Relaxed structures from a DFT study of a free-standing (001) film of 6 cation layers cut from monoclinic (P21/c) Hf0.5Zr0.5O2; Hf and Zr in alternate planes, with 1 × (O replaced by NH) on each face per 27 Å² cell

They can include metastable forms, forms that only their symmetry keeps from distorting, and reference structures, such as a clean host or a free molecule. Many lattices were held, and may come from another functional. Learned potentials proposed many of the starting structures, and made any amorphous part.

A film (2 H, 6 Hf, 2 N, 22 O and 6 Zr atoms), relaxed in r2SCAN+rVV10:
38
Lattice="5.1087 0 0 0 5.2076 0 0 0 31.5" pbc="T T F"
H 4.18 1.433 7.009
N 4.064 1.413 8.022
O 1.32 4.135 8.432
Hf 2.788 0.187 9.093
Zr 0.114 2.772 9.263
O 1.579 1.529 9.847
O 3.645 3.878 10.209
O 3.972 1.233 10.678
O 0.904 3.6 11.193
Hf 2.531 2.406 11.619
Zr 4.799 5.008 11.98
O 1.297 1.015 12.422
O 3.206 3.923 12.931
O 3.644 1.377 13.273
O 0.454 4.299 13.872
Hf 2.12 0.257 14.237
Zr 4.352 2.851 14.633
O 0.902 1.678 15.019
O 2.775 3.96 15.592
O 3.233 1.298 15.896
O 0.023 3.558 16.508
Hf 1.69 2.406 16.865
Zr 3.923 5.01 17.262
O 0.481 0.976 17.644
O 2.361 3.893 18.218
O 2.804 1.348 18.552
O 4.729 4.281 19.109
Hf 1.252 0.25 19.515
Zr 3.503 2.855 19.881
O 0.037 1.657 20.3
O 2.015 4.001 20.82
O 2.373 1.343 21.276
O 4.441 3.713 21.678
Hf 0.827 2.483 22.187
Zr 3.257 5.065 22.459
O 4.755 1.123 23.061
N 1.967 3.756 23.477
H 1.876 3.698 24.491

A film (2 H, 6 Hf, 2 N, 22 O and 6 Zr atoms), relaxed in r2SCAN+rVV10:
38
Lattice="5.1087 0 0 0 5.2076 0 0 0 31.2" pbc="T T F"
H 4.183 1.395 6.991
N 4.07 1.375 8.004
O 1.333 4.093 8.409
Hf 2.795 0.147 9.075
Zr 0.125 2.734 9.242
O 1.583 1.484 9.834
O 3.66 3.84 10.188
O 3.979 1.196 10.662
O 0.925 3.573 11.162
Hf 2.54 2.368 11.602
Zr 4.812 4.969 11.959
O 1.3 0.988 12.415
O 3.223 3.885 12.909
O 3.653 1.336 13.26
O 0.479 4.242 13.839
Hf 2.132 0.216 14.222
Zr 4.37 2.811 14.616
O 0.902 1.617 15.023
O 2.796 3.916 15.568
O 3.242 1.257 15.887
O 0.055 3.543 16.476
Hf 1.704 2.369 16.854
Zr 3.94 4.969 17.25
O 0.471 0.973 17.665
O 2.385 3.858 18.189
O 2.813 1.309 18.548
O 4.76 4.221 19.09
Hf 1.26 0.222 19.508
Zr 3.525 2.811 19.875
O 0.033 1.586 20.358
O 2.022 3.959 20.764
O 2.397 1.3 21.28
O 4.425 3.656 21.688
Hf 0.844 2.448 22.188
Zr 3.175 4.961 22.468
N 4.812 1.017 23.216
O 1.977 3.662 23.364
H 5.028 0.889 24.209

A film (2 H, 6 Hf, 2 N, 22 O and 6 Zr atoms), relaxed in r2SCAN+rVV10:
38
Lattice="5.1087 0 0 0 5.2076 0 0 0 31.2" pbc="T T F"
H 1.058 4.328 6.994
O 4.078 1.466 7.831
N 1.294 4.178 7.979
Hf 2.872 0.217 8.778
Zr 0.105 2.724 8.967
O 1.62 1.517 9.542
O 3.642 3.87 9.903
O 3.998 1.223 10.434
O 0.927 3.599 10.841
Hf 2.531 2.388 11.328
Zr 4.814 4.974 11.686
O 1.295 1.006 12.138
O 3.219 3.898 12.635
O 3.645 1.348 13.002
O 0.485 4.242 13.554
Hf 2.128 0.232 13.95
Zr 4.363 2.822 14.345
O 0.898 1.63 14.748
O 2.791 3.933 15.3
O 3.238 1.274 15.619
O 0.047 3.551 16.206
Hf 1.699 2.38 16.582
Zr 3.936 4.985 16.976
O 0.481 0.967 17.374
O 2.376 3.87 17.93
O 2.811 1.323 18.273
O 4.75 4.245 18.815
Hf 1.261 0.229 19.234
Zr 3.516 2.833 19.597
O 0.04 1.625 20.029
O 2.03 3.98 20.534
O 2.381 1.324 20.995
O 4.458 3.699 21.39
Hf 0.838 2.465 21.907
Zr 3.273 5.05 22.174
O 4.764 1.108 22.784
N 1.981 3.742 23.192
H 1.891 3.686 24.206
